Relaxed surfaces of ThN (Fm-3m)

Miller indices refer to the conventional cell with roughly a = 5.2 Å. A slab's termination, or an adsorbate's site, needn't be the most stable one. Unless it was free, the lattice is the bulk crystal's, which may come from another functional.

A (511) slab (15 N and 15 Th atoms), relaxed in r2SCAN with the first 12 atoms held:
30
Lattice="3.6552 0 0 -1.8276 9.4965 0 0 0 30.0449" pbc="T T F"
Th 0 7.034 12.287
N 1.828 8.793 12.784
Th 1.828 1.055 13.282
N 0 2.814 13.779
Th 1.828 4.572 14.276
N 0 6.331 14.774
Th 1.828 8.09 15.271
N 1.828 0.352 15.769
Th 0 2.11 16.266
N 1.828 3.869 16.763
Th 0 5.628 17.261
N 1.828 7.386 17.758
N 0.001 1.166 8.255
Th 1.828 2.473 8.282
N 0.001 4.27 9.005
Th 1.828 5.988 9.299
N 0 7.54 9.866
Th 1.828 9.467 10.217
N 1.828 1.801 10.611
Th 0 3.5 11.341
N 1.828 5.317 11.559
Th 0 9.138 18.201
N 0 1.376 18.773
Th 1.827 3.208 19.205
N -0.001 4.99 19.824
Th 1.826 6.776 20.217
N -0.001 8.571 20.665
Th 0 0.726 21.127
N 1.827 2.427 21.732
Th -0.001 4.06 22.022

A (310) slab (15 N and 15 Th atoms), relaxed in r2SCAN:
30
Lattice="5.1692 0 0 0 8.1733 0 0 0 27.0626" pbc="T T F"
Th 0 0.109 7.859
N 2.585 0.284 8.091
N 0 2.214 8.699
Th 2.585 2.512 8.695
Th 0 4.816 9.546
N 2.585 4.804 9.584
N 0 7.381 10.015
Th 2.585 7.269 10.215
N 2.585 1.636 10.957
Th 0 1.622 11.165
N 0 4.081 11.891
Th 2.585 4.063 11.969
Th 0 6.534 12.699
N 2.585 6.526 12.658
N 0 0.817 13.531
Th 2.585 0.817 13.531
Th 0 3.274 14.363
N 2.585 3.282 14.405
Th 2.585 5.744 15.094
N 0 5.727 15.171
Th 0 0.013 15.898
N 2.585 8.172 16.105
Th 2.585 2.539 16.847
N 0 2.427 17.048
Th 0 4.992 17.517
N 2.585 5.004 17.478
Th 2.585 7.296 18.368
N 0 7.594 18.363
N 2.585 1.351 18.972
Th 0 1.526 19.204

A (311) slab (20 N and 20 Th atoms), relaxed in r2SCAN:
40
Lattice="3.6552 0 0 0 12.1229 0 0 0 31.2058" pbc="T T F"
N 0 1.469 8.335
Th 1.828 2.762 8.582
Th 0 8.879 8.732
N 1.828 10.302 9.422
N 0 4.333 9.591
Th 0 12.108 10.079
Th 1.828 6.013 10.168
N 1.828 1.684 10.78
N 0 7.726 10.789
Th 0 3.27 11.775
Th 1.828 9.336 11.753
N 1.828 4.976 12.402
N 0 11.022 12.471
Th 0 6.621 13.234
Th 1.828 0.528 13.271
N 0 2.166 14.099
N 1.828 8.245 14.122
Th 1.828 3.857 14.826
Th 0 9.934 14.822
N 0 5.53 15.573
N 1.828 11.552 15.633
Th 0 1.102 16.38
Th 1.828 7.149 16.384
N 1.828 2.794 17.107
N 0 8.837 17.084
Th 0 4.432 17.935
Th 1.828 10.461 17.972
N 1.828 6.06 18.735
N 0 12.106 18.804
Th 1.828 1.689 19.431
Th 0 7.746 19.453
N 0 3.275 20.425
N 1.828 9.357 20.417
Th 0 11.069 21.038
Th 1.828 4.974 21.127
N 1.828 0.626 21.615
N 0 6.78 21.783
Th 1.828 8.204 22.474
Th 0 2.197 22.624
N 1.828 3.49 22.871

A (221) slab (15 N and 15 Th atoms), relaxed in r2SCAN:
30
Lattice="3.6552 0 0 0 10.9656 0 0 0 27.6815" pbc="T T F"
Th 0 10.731 7.984
N 1.828 5.222 8.336
Th 1.828 3.03 8.665
N 0 8.717 8.949
Th 0 6.194 9.303
N 1.828 0.484 9.417
N 0 3.672 10.317
Th 1.828 9.131 10.532
Th 0 1.204 11.235
N 1.828 6.664 11.236
Th 1.828 4.265 12.084
N 0 9.679 12.195
N 1.828 1.836 12.956
Th 0 7.282 13.038
N 0 4.874 13.841
Th 1.828 10.356 13.841
Th 0 2.465 14.643
N 1.828 7.911 14.725
N 0 0.068 15.486
Th 1.828 5.482 15.597
N 1.828 3.083 16.446
Th 0 8.543 16.447
Th 1.828 0.616 17.149
N 0 6.076 17.365
N 1.828 9.264 18.265
Th 0 3.553 18.378
N 0 1.03 18.733
Th 1.828 6.718 19.017
N 1.828 4.525 19.345
Th 0 9.982 19.698
